Relaxed structures: P4/nmm CuMnAs(001) on Fm-3m TbAs(100)

5 cells of CuMnAs(001) on 4 of TbAs(100), with [2-10] along [011]; the film is strained by −2.5% and −2.5% in the plane and +2.7% along its normal. The learned potential PET-MAD placed the film on the substrate, for up to three pairs of terminations. DFT then relaxed up to 6 Å on each side of the interface, with the rest of the substrate held and the rest of the film rigid, and the same atoms of each slab alone.

The interface (36 As, 20 Cu, 20 Mn and 16 Tb atoms), relaxed in r2SCAN+rVV10:
92
Lattice="8.2364 0 0 0 8.2364 0 0 0 35.84" pbc="T T F"
As 4.117 0.005 6.741
As 8.236 0.005 6.741
As 4.117 4.123 6.741
As 8.236 4.123 6.741
Tb 2.056 2.065 6.881
Tb 6.174 2.065 6.881
Tb 2.056 6.183 6.881
Tb 6.174 6.183 6.881
Tb 0 0.003 9.674
Tb 4.118 0.003 9.674
As 2.056 2.062 9.704
As 6.175 2.062 9.704
Tb 0 4.122 9.674
Tb 4.118 4.122 9.674
As 2.056 6.181 9.704
As 6.175 6.181 9.704
Tb 2.061 2.062 12.539
As 0.005 0.007 12.592
As 4.117 0.006 12.592
Tb 6.18 2.063 12.573
As 0.006 4.119 12.593
As 4.118 4.118 12.593
Tb 2.062 6.18 12.573
Tb 6.179 6.18 12.572
Tb 8.216 -0.001 15.41
As 6.185 2.064 15.443
Tb 0.009 4.146 15.412
Tb 4.142 4.117 15.412
As 2.066 6.181 15.443
Tb 4.127 8.22 15.41
As 6.18 6.176 15.912
As 2.062 2.051 16.145
Cu 6.187 2.022 17.796
Cu 2.07 6.143 17.796
Cu 2.89 0.371 17.998
Cu 0.413 1.2 18.004
Cu 3.726 2.854 17.992
Cu 1.236 3.685 17.998
Cu 6.925 4.498 17.987
Cu 4.546 5.399 17.992
Cu 7.828 6.88 17.973
Cu 5.443 7.782 17.978
As 4.568 1.212 19.61
As 7.802 2.837 19.619
As 2.878 4.525 19.616
As 1.254 7.759 19.614
As 6.186 6.145 19.724
Mn 7.032 0.381 20.074
Mn 2.067 2.026 20.144
Mn 5.338 3.667 20.076
Mn 0.423 5.297 20.074
Mn 3.709 6.991 20.076
Mn 4.539 1.196 22.111
Mn 7.832 2.85 22.115
Mn 2.894 4.496 22.113
Mn 1.24 7.788 22.112
Mn 6.184 6.141 22.171
As 7.008 0.381 22.6
As 2.067 2.023 22.615
As 5.362 3.665 22.6
As 0.425 5.319 22.6
As 3.709 6.965 22.6
Cu 2.891 0.376 24.327
Cu 0.42 1.2 24.327
Cu 6.185 2.023 24.327
Cu 3.714 2.847 24.327
Cu 1.243 3.671 24.327
Cu 7.009 4.494 24.327
Cu 4.538 5.318 24.327
Cu 2.067 6.141 24.327
Cu 7.832 6.965 24.327
Cu 5.362 7.789 24.327
As 4.538 1.2 26.027
As 7.832 2.847 26.027
As 2.891 4.494 26.027
As 6.185 6.141 26.027
As 1.243 7.789 26.027
Mn 7.009 0.376 26.514
Mn 2.067 2.023 26.514
Mn 5.362 3.671 26.514
Mn 0.42 5.318 26.514
Mn 3.714 6.965 26.514
Mn 4.538 1.2 28.579
Mn 7.832 2.847 28.579
Mn 2.891 4.494 28.579
Mn 6.185 6.141 28.579
Mn 1.243 7.789 28.579
As 7.009 0.376 29.066
As 2.067 2.023 29.066
As 5.362 3.671 29.066
As 0.42 5.318 29.066
As 3.714 6.965 29.066

The strained slab of P4/nmm CuMnAs(001) alone (20 As, 20 Cu and 20 Mn atoms), relaxed in r2SCAN+rVV10:
60
Lattice="8.2364 0 0 0 8.2364 0 0 0 25.6" pbc="T T F"
Cu 2.882 0.374 7.325
Cu 0.411 1.198 7.325
Cu 6.177 2.021 7.325
Cu 3.706 2.845 7.325
Cu 1.235 3.669 7.325
Cu 7.001 4.492 7.325
Cu 4.53 5.316 7.325
Cu 2.059 6.139 7.325
Cu 7.824 6.963 7.325
Cu 5.353 7.787 7.325
As 4.53 1.198 8.944
As 7.825 2.845 8.944
As 2.883 4.492 8.944
As 6.177 6.139 8.944
As 1.236 7.787 8.944
Mn 7.001 0.374 9.384
Mn 2.059 2.021 9.384
Mn 5.354 3.668 9.384
Mn 0.412 5.316 9.384
Mn 3.707 6.963 9.384
Mn 4.534 1.197 11.437
Mn 7.829 2.844 11.437
Mn 2.887 4.491 11.437
Mn 6.181 6.138 11.437
Mn 1.24 7.786 11.437
As 7.005 0.373 11.919
As 2.064 2.02 11.919
As 5.358 3.667 11.919
As 0.416 5.315 11.919
As 3.711 6.962 11.919
Cu 2.888 0.373 13.65
Cu 0.417 1.196 13.65
Cu 6.183 2.02 13.65
Cu 3.712 2.844 13.65
Cu 1.241 3.667 13.65
Cu 7.007 4.491 13.65
Cu 4.536 5.314 13.65
Cu 2.065 6.138 13.65
Cu 7.83 6.962 13.65
Cu 5.359 7.785 13.65
As 4.536 1.196 15.35
As 7.83 2.844 15.35
As 2.888 4.491 15.35
As 6.183 6.138 15.35
As 1.241 7.785 15.35
Mn 7.007 0.373 15.838
Mn 2.065 2.02 15.838
Mn 5.359 3.667 15.838
Mn 0.417 5.314 15.838
Mn 3.712 6.962 15.838
Mn 4.536 1.196 17.902
Mn 7.83 2.844 17.902
Mn 2.888 4.491 17.902
Mn 6.183 6.138 17.902
Mn 1.241 7.785 17.902
As 7.007 0.373 18.389
As 2.065 2.02 18.389
As 5.359 3.667 18.389
As 0.417 5.314 18.389
As 3.712 6.962 18.389

The interface (36 As, 20 Cu, 20 Mn and 16 Tb atoms), relaxed in r2SCAN+rVV10:
92
Lattice="8.2364 0 0 0 8.2364 0 0 0 35.84" pbc="T T F"
As 4.117 0.005 6.572
As 8.236 0.005 6.572
As 4.117 4.123 6.572
As 8.236 4.123 6.572
Tb 2.056 2.065 6.712
Tb 6.174 2.065 6.712
Tb 2.056 6.183 6.712
Tb 6.174 6.183 6.712
Tb 0 0.003 9.505
Tb 4.118 0.003 9.505
As 2.056 2.062 9.534
As 6.175 2.062 9.534
Tb 0 4.122 9.505
Tb 4.118 4.122 9.505
As 2.056 6.181 9.534
As 6.175 6.181 9.534
As 0.004 0.002 12.386
As 4.122 0.002 12.437
Tb 2.059 2.063 12.428
Tb 6.179 2.057 12.428
As 0.004 4.12 12.437
As 4.122 4.12 12.45
Tb 2.065 6.184 12.429
Tb 6.186 6.177 12.428
As 6.152 1.994 15.313
As 2.002 2.089 15.313
Tb 4.125 4.12 15.324
As 6.249 6.145 15.313
As 2.096 6.24 15.314
Tb 0.006 8.235 15.25
Tb 0.007 4.116 15.408
Tb 4.123 8.235 15.408
As 3.37 1.61 18.124
As 6.606 3.353 18.123
As 1.629 4.848 18.123
As 4.864 6.588 18.122
As 8.235 8.219 18.183
Mn 5.822 0.877 18.468
Mn 0.894 2.397 18.468
Mn 7.339 5.806 18.465
Mn 2.413 7.323 18.464
Mn 4.116 4.099 18.649
Mn 3.307 1.612 20.619
Mn 6.602 3.291 20.619
Mn 1.628 4.907 20.618
Mn 4.923 6.586 20.618
Mn 8.233 8.217 20.646
As 5.765 0.807 21.104
As 0.822 2.448 21.105
As 7.407 5.75 21.103
As 2.464 7.391 21.104
As 4.115 4.099 21.151
Cu 1.645 0.8 22.825
Cu 7.412 1.629 22.825
Cu 4.948 2.443 22.826
Cu 2.459 3.265 22.826
Cu 8.233 4.099 22.829
Cu 5.77 4.932 22.826
Cu 3.281 5.754 22.826
Cu 0.817 6.568 22.825
Cu 6.584 7.396 22.825
Cu 4.114 8.216 22.829
As 3.291 1.628 24.541
As 6.585 3.275 24.541
As 1.644 4.922 24.541
As 4.938 6.569 24.541
As 8.233 8.217 24.541
Mn 5.762 0.804 25.029
Mn 0.82 2.451 25.029
Mn 4.114 4.098 25.029
Mn 7.409 5.746 25.029
Mn 2.467 7.393 25.029
Mn 3.291 1.628 27.093
Mn 6.585 3.275 27.093
Mn 1.644 4.922 27.093
Mn 4.938 6.569 27.093
Mn 8.233 8.217 27.093
As 5.762 0.804 27.58
As 0.82 2.451 27.58
As 4.114 4.098 27.58
As 7.409 5.746 27.58
As 2.467 7.393 27.58
Cu 1.644 0.804 29.28
Cu 7.409 1.628 29.28
Cu 4.938 2.451 29.28
Cu 2.467 3.275 29.28
Cu 8.233 4.098 29.28
Cu 5.762 4.922 29.28
Cu 3.291 5.746 29.28
Cu 0.82 6.569 29.28
Cu 6.585 7.393 29.28
Cu 4.114 8.217 29.28

The strained slab of P4/nmm CuMnAs(001) alone (20 As, 20 Cu and 20 Mn atoms), relaxed in r2SCAN+rVV10:
60
Lattice="8.2364 0 0 0 8.2364 0 0 0 25.6" pbc="T T F"
As 3.289 1.627 7.21
As 6.584 3.274 7.21
As 1.642 4.921 7.21
As 4.937 6.568 7.21
As 8.231 8.216 7.21
Mn 5.76 0.803 7.661
Mn 0.818 2.45 7.661
Mn 4.113 4.097 7.661
Mn 7.408 5.745 7.661
Mn 2.466 7.392 7.661
Mn 3.289 1.626 9.726
Mn 6.583 3.274 9.726
Mn 1.642 4.921 9.726
Mn 4.936 6.568 9.726
Mn 8.231 8.216 9.726
As 5.76 0.803 10.249
As 0.818 2.45 10.249
As 4.113 4.097 10.249
As 7.407 5.745 10.249
As 2.465 7.392 10.249
Cu 1.641 0.803 11.943
Cu 7.407 1.626 11.943
Cu 4.936 2.45 11.943
Cu 2.465 3.274 11.943
Cu 8.231 4.097 11.943
Cu 5.76 4.921 11.943
Cu 3.289 5.745 11.943
Cu 0.818 6.568 11.943
Cu 6.583 7.392 11.943
Cu 4.112 8.216 11.943
As 3.289 1.626 13.65
As 6.583 3.273 13.65
As 1.641 4.921 13.65
As 4.936 6.568 13.65
As 8.231 8.215 13.65
Mn 5.76 0.803 14.138
Mn 0.818 2.45 14.138
Mn 4.112 4.097 14.138
Mn 7.407 5.745 14.138
Mn 2.465 7.392 14.138
Mn 3.289 1.626 16.202
Mn 6.583 3.273 16.202
Mn 1.641 4.921 16.202
Mn 4.936 6.568 16.202
Mn 8.231 8.215 16.202
As 5.76 0.803 16.689
As 0.818 2.45 16.689
As 4.112 4.097 16.689
As 7.407 5.745 16.689
As 2.465 7.392 16.689
Cu 1.641 0.803 18.389
Cu 7.407 1.626 18.389
Cu 4.936 2.45 18.389
Cu 2.465 3.273 18.389
Cu 8.231 4.097 18.389
Cu 5.76 4.921 18.389
Cu 3.289 5.745 18.389
Cu 0.818 6.568 18.389
Cu 6.583 7.392 18.389
Cu 4.112 8.215 18.389
